Relaxed structures from a DFT study of an adatom of Fe on free-standing monolayer 2H-WSe2

They can include metastable forms and reference structures, such as a clean host or a free molecule. Learned potentials proposed many of the starting structures, and made any amorphous part.

A slab (FeSe72W36, charge -1, net moment 3 μB), relaxed in HSE06:
109
Lattice="19.7233 0 0 -9.8616 17.0809 0 0 0 19" pbc="T T F"
Se 0.001 1.885 7.045
Se 3.289 1.9 7.015
Se 6.573 1.9 7.021
Se 9.862 1.897 7.01
Se 13.151 1.9 7.021
Se 16.436 1.898 7.015
Se -1.641 4.734 7.032
Se 1.643 4.734 7.033
Se 4.932 4.743 7.022
Se 8.218 4.745 7.014
Se 11.505 4.745 7.013
Se 14.792 4.743 7.021
Se -3.285 7.592 7.019
Se 0.001 7.589 7.016
Se 3.286 7.592 7.02
Se 6.574 7.592 7.012
Se 9.862 7.592 7.014
Se 13.15 7.592 7.011
Se -4.93 10.441 7.019
Se -1.643 10.439 7.018
Se 1.644 10.438 7.019
Se 4.931 10.44 7.02
Se 8.22 10.439 7.022
Se 11.503 10.439 7.021
Se -6.584 13.293 7.033
Se -3.29 13.287 7.016
Se 0 13.286 7.018
Se 3.29 13.287 7.017
Se 6.584 13.292 7.033
Se 9.861 13.284 7.015
Se -8.229 16.139 7.045
Se -4.942 16.137 7.033
Se -1.645 16.131 7.019
Se 1.645 16.131 7.019
Se 4.942 16.136 7.032
Se 8.23 16.138 7.045
W 0 0 8.718
W 3.285 0.028 8.693
W 6.578 0.002 8.68
W 9.862 0.006 8.676
W 13.145 0.002 8.68
W 16.439 0.026 8.693
W 1.667 2.832 8.693
W 4.926 2.844 8.682
W 8.226 2.848 8.675
W 11.498 2.848 8.675
W 14.798 2.844 8.681
W 18.059 2.832 8.693
W -3.29 5.697 8.68
W 0 5.701 8.686
W 3.29 5.697 8.681
W 6.58 5.7 8.676
W 9.862 5.694 8.674
W 13.145 5.7 8.675
W -1.638 8.541 8.678
W 1.638 8.54 8.679
W 4.936 8.538 8.678
W 8.216 8.533 8.676
W 11.508 8.534 8.675
W 14.788 8.538 8.676
W -6.574 11.384 8.68
W -3.284 11.393 8.678
W 0 11.388 8.678
W 3.285 11.392 8.679
W 6.574 11.384 8.681
W 9.862 11.393 8.682
W -4.924 14.231 8.686
W -1.647 14.229 8.678
W 1.647 14.23 8.678
W 4.925 14.231 8.687
W 8.242 14.222 8.693
W 11.48 14.223 8.693
Se 6.581 1.902 10.337
Se 9.862 1.899 10.34
Se 13.143 1.902 10.336
Se -1.648 4.749 10.341
Se 1.648 4.749 10.342
Se 4.938 4.748 10.337
Se 8.221 4.746 10.336
Se 11.504 4.746 10.335
Se 14.786 4.748 10.336
Se -3.288 7.595 10.337
Se 0 7.596 10.346
Se 3.288 7.594 10.338
Se 6.576 7.591 10.342
Se 9.862 7.589 10.336
Se 13.149 7.591 10.34
Se -4.929 10.437 10.336
Se -1.643 10.439 10.338
Se 1.643 10.439 10.339
Se 4.929 10.437 10.338
Se 8.219 10.431 10.338
Se 11.505 10.431 10.337
Se -6.573 13.28 10.341
Se -3.284 13.284 10.345
Se 0 13.285 10.338
Se 3.284 13.284 10.346
Se 6.573 13.28 10.342
Se -4.926 16.134 10.341
Se -1.641 16.131 10.336
Se 1.641 16.132 10.337
Se 4.925 16.134 10.341
Se 0 1.929 10.383
Se 3.302 1.907 10.372
Se 16.422 1.907 10.371
Se 9.861 13.268 10.372
Se -8.192 16.117 10.384
Se 8.192 16.117 10.384
Fe -0.003 0.002 11.99

A slab (FeSe72W36, charge +1, net moment 3 μB), relaxed in rev-vdW-DF2:
109
Lattice="19.8263 0 0 -9.9132 17.1701 0 0 0 19" pbc="T T F"
Se 0.001 1.909 7.205
Se 3.309 1.909 7.173
Se 6.609 1.91 7.167
Se 9.914 1.909 7.161
Se 13.219 1.91 7.168
Se 16.519 1.91 7.173
Se -1.655 4.768 7.175
Se 1.655 4.767 7.175
Se 4.959 4.767 7.168
Se 8.262 4.769 7.16
Se 11.565 4.77 7.16
Se 14.868 4.768 7.167
Se -3.306 7.631 7.162
Se -0.001 7.626 7.168
Se 3.305 7.63 7.163
Se 6.609 7.629 7.161
Se 9.913 7.63 7.16
Se 13.216 7.631 7.161
Se -4.958 10.492 7.163
Se -1.653 10.493 7.163
Se 1.652 10.492 7.162
Se 4.956 10.491 7.163
Se 8.262 10.491 7.167
Se 11.562 10.492 7.167
Se 9.913 13.349 7.173
Se -6.612 13.353 7.176
Se -3.308 13.357 7.168
Se 0 13.355 7.163
Se 3.308 13.357 7.168
Se 6.611 13.352 7.175
Se -8.259 16.214 7.204
Se -4.956 16.219 7.175
Se -1.651 16.217 7.163
Se 1.653 16.218 7.163
Se 4.957 16.22 7.176
Se 8.259 16.215 7.204
W 6.617 0.003 8.85
W 9.914 0.002 8.844
W 13.211 0.003 8.85
W 8.264 2.864 8.845
W 11.564 2.865 8.845
W 3.31 5.728 8.85
W 6.613 5.723 8.845
W 9.913 5.723 8.843
W 13.214 5.725 8.845
W 16.516 5.729 8.85
W -1.654 8.585 8.845
W 1.653 8.585 8.845
W 4.958 8.583 8.844
W 8.261 8.58 8.845
W 11.563 8.581 8.845
W 14.868 8.584 8.844
W -3.305 11.446 8.846
W 0 11.447 8.844
W 3.304 11.445 8.846
W 6.607 11.438 8.85
W 13.218 11.439 8.85
W -1.651 14.31 8.846
W 1.652 14.31 8.846
W 0.001 -0.001 8.87
W 3.323 0.017 8.869
W 16.505 0.018 8.869
W 1.677 2.868 8.868
W 4.961 2.863 8.857
W 14.867 2.864 8.857
W 18.15 2.868 8.869
W 0 5.721 8.856
W 9.912 11.441 8.857
W -4.958 14.309 8.856
W 4.958 14.309 8.856
W 8.267 14.283 8.868
W 11.558 14.283 8.868
Se 6.621 1.911 10.532
Se 9.914 1.909 10.527
Se 13.207 1.911 10.532
Se 0 1.969 10.549
Se -1.665 4.791 10.539
Se 1.664 4.79 10.539
Se 4.965 4.777 10.532
Se 8.264 4.771 10.527
Se 11.562 4.772 10.527
Se 14.861 4.779 10.532
Se -3.308 7.638 10.529
Se 0 7.637 10.529
Se 3.307 7.637 10.529
Se 6.609 7.629 10.527
Se 9.913 7.627 10.527
Se 13.216 7.631 10.527
Se -4.953 10.487 10.529
Se -1.652 10.494 10.527
Se 1.651 10.493 10.527
Se 4.952 10.486 10.529
Se 8.257 10.48 10.532
Se 11.568 10.481 10.532
Se -6.597 13.333 10.539
Se 6.596 13.332 10.54
Se -3.299 13.352 10.53
Se 0 13.354 10.527
Se 3.299 13.352 10.53
Se -8.207 16.184 10.548
Se -4.931 16.216 10.539
Se -1.644 16.216 10.529
Se 1.646 16.216 10.529
Se 4.933 16.216 10.539
Se 8.207 16.184 10.548
Se 3.324 1.918 10.553
Se 16.504 1.919 10.553
Se 9.912 13.332 10.553
Fe 0 -0.001 11.84

A slab (FeSe72W36, net moment 2 μB), relaxed in rev-vdW-DF2:
109
Lattice="19.8263 0 0 -9.9132 17.1701 0 0 0 19" pbc="T T F"
Se 3.302 1.906 7.335
Se 6.602 1.91 7.314
Se 9.913 1.909 7.303
Se 13.224 1.91 7.313
Se 16.525 1.907 7.335
Se -1.65 4.758 7.327
Se 1.649 4.757 7.328
Se 4.955 4.763 7.314
Se 8.26 4.769 7.303
Se 11.566 4.77 7.303
Se 14.871 4.764 7.314
Se -3.305 7.63 7.303
Se 0 7.623 7.31
Se 3.303 7.629 7.303
Se 6.609 7.63 7.303
Se 9.912 7.632 7.303
Se 13.216 7.631 7.303
Se -4.959 10.495 7.303
Se -1.653 10.493 7.301
Se 1.652 10.493 7.301
Se 4.957 10.494 7.303
Se 8.265 10.497 7.314
Se 11.559 10.498 7.314
Se -6.618 13.363 7.328
Se -3.312 13.359 7.31
Se 0 13.355 7.301
Se 3.312 13.359 7.31
Se 6.618 13.363 7.328
Se 9.913 13.358 7.335
Se -4.968 16.22 7.328
Se -1.654 16.217 7.303
Se 1.654 16.217 7.303
Se 4.969 16.22 7.328
Se 0 1.875 7.409
Se -8.29 16.233 7.409
Se 8.29 16.233 7.409
W 3.324 0.025 9.03
W 6.618 0.001 8.992
W 9.914 0 8.983
W 13.209 0.001 8.992
W 16.504 0.027 9.029
W 1.684 2.864 9.029
W 4.958 2.862 9.009
W 8.263 2.864 8.986
W 11.563 2.864 8.986
W 14.869 2.863 9.008
W 18.143 2.866 9.03
W -3.31 5.732 8.992
W 0 5.724 9.004
W 3.309 5.731 8.992
W 6.611 5.724 8.986
W 9.913 5.724 8.983
W 13.214 5.725 8.986
W -4.957 8.586 8.983
W -1.654 8.587 8.985
W 1.653 8.587 8.985
W 4.956 8.585 8.983
W 8.261 8.582 8.986
W 11.564 8.583 8.986
W -6.606 11.439 8.992
W -3.304 11.445 8.985
W 0 11.447 8.982
W 3.303 11.445 8.985
W 6.604 11.439 8.992
W 9.912 11.445 9.008
W -4.956 14.308 9.004
W -1.65 14.309 8.985
W 1.65 14.309 8.985
W 4.956 14.308 9.004
W 8.274 14.28 9.03
W 11.552 14.28 9.03
W -0.001 0 9.122
Se 3.323 1.918 10.719
Se 6.623 1.909 10.676
Se 9.914 1.907 10.666
Se 13.205 1.909 10.675
Se 16.504 1.919 10.718
Se -1.67 4.8 10.687
Se 1.668 4.798 10.686
Se 4.964 4.78 10.676
Se 8.264 4.771 10.667
Se 11.562 4.772 10.667
Se 14.862 4.781 10.675
Se -3.307 7.641 10.669
Se 0 7.642 10.671
Se 3.306 7.64 10.669
Se 6.608 7.631 10.666
Se 9.912 7.628 10.667
Se 13.217 7.632 10.666
Se -4.951 10.487 10.669
Se -1.651 10.494 10.665
Se 1.65 10.494 10.665
Se 4.949 10.486 10.669
Se 8.255 10.481 10.676
Se 11.57 10.481 10.676
Se -6.592 13.326 10.687
Se -3.295 13.349 10.671
Se 3.295 13.35 10.671
Se 6.592 13.325 10.687
Se 9.913 13.333 10.719
Se 0 13.352 10.665
Se -4.922 16.216 10.687
Se -1.643 16.214 10.669
Se 1.644 16.214 10.669
Se 4.924 16.217 10.686
Se -0.001 2.074 10.819
Se -8.118 16.134 10.819
Se 8.116 16.133 10.82
Fe -0.002 0 11.699

A slab (FeSe72W36, charge -1, net moment 3 μB), relaxed in rev-vdW-DF2:
109
Lattice="19.8263 0 0 -9.9132 17.1701 0 0 0 19" pbc="T T F"
Se 9.913 1.908 7.25
Se 8.26 4.769 7.249
Se 11.566 4.769 7.249
Se 6.609 7.631 7.25
Se 9.913 7.632 7.249
Se 13.218 7.631 7.25
Se 3.299 1.905 7.278
Se 6.601 1.91 7.261
Se 13.225 1.91 7.261
Se 16.527 1.905 7.278
Se -1.648 4.749 7.279
Se 1.648 4.749 7.28
Se 4.955 4.762 7.261
Se 14.871 4.762 7.261
Se -3.302 7.629 7.252
Se 0 7.621 7.258
Se 3.303 7.629 7.253
Se -4.958 10.495 7.252
Se -1.652 10.493 7.251
Se 1.652 10.493 7.251
Se 4.958 10.496 7.253
Se 8.267 10.498 7.261
Se 11.56 10.498 7.261
Se -6.624 13.368 7.279
Se -3.313 13.359 7.258
Se 0 13.355 7.251
Se 3.313 13.36 7.258
Se 6.624 13.369 7.279
Se 9.913 13.36 7.278
Se -4.976 16.222 7.279
Se -1.655 16.216 7.253
Se 1.655 16.216 7.252
Se 4.976 16.222 7.279
Se 0 1.86 7.351
Se -8.303 16.24 7.351
Se 8.302 16.24 7.351
W 6.616 0.002 8.939
W 9.913 0 8.931
W 13.21 0.002 8.939
W 8.264 2.864 8.933
W 11.562 2.864 8.933
W 3.31 5.729 8.94
W 6.612 5.725 8.933
W 9.913 5.723 8.93
W 13.214 5.725 8.933
W 16.517 5.729 8.939
W -4.956 8.585 8.931
W -1.651 8.586 8.934
W 1.651 8.587 8.934
W 4.956 8.585 8.931
W 8.262 8.581 8.933
W 11.565 8.581 8.933
W -3.303 11.447 8.934
W 0 11.447 8.932
W 3.303 11.447 8.934
W 6.606 11.439 8.94
W 13.22 11.439 8.939
W -1.652 14.307 8.934
W 1.651 14.307 8.934
W 3.306 0.03 8.975
W 16.52 0.03 8.975
W 1.679 2.848 8.975
W 18.147 2.848 8.975
W 4.955 2.861 8.952
W 14.871 2.861 8.952
W 0 5.722 8.952
W 9.913 11.448 8.952
W -4.958 14.309 8.952
W 4.958 14.309 8.952
W 8.286 14.292 8.975
W 11.54 14.292 8.975
W 0 0 9.089
Se 6.619 1.911 10.621
Se 9.913 1.908 10.614
Se 13.207 1.911 10.621
Se -1.666 4.788 10.631
Se 1.666 4.788 10.631
Se 4.964 4.777 10.621
Se 8.264 4.771 10.614
Se 11.562 4.771 10.613
Se 14.862 4.777 10.621
Se -3.306 7.638 10.616
Se 0 7.638 10.621
Se 3.306 7.638 10.616
Se 6.609 7.631 10.614
Se 9.913 7.627 10.613
Se 13.218 7.631 10.614
Se -4.951 10.488 10.616
Se -1.65 10.494 10.615
Se 1.65 10.494 10.615
Se 4.952 10.489 10.616
Se 8.259 10.483 10.621
Se 11.568 10.483 10.621
Se -6.6 13.333 10.631
Se 6.6 13.333 10.631
Se -3.299 13.351 10.621
Se 0 13.352 10.615
Se 3.298 13.351 10.621
Se -4.934 16.219 10.631
Se -1.646 16.214 10.616
Se 1.645 16.214 10.616
Se 4.934 16.219 10.631
Se 3.32 1.917 10.674
Se 16.506 1.917 10.674
Se 9.913 13.337 10.674
Se -0.001 2.051 10.796
Se -8.137 16.144 10.796
Se 8.137 16.145 10.796
Fe 0 0 11.751
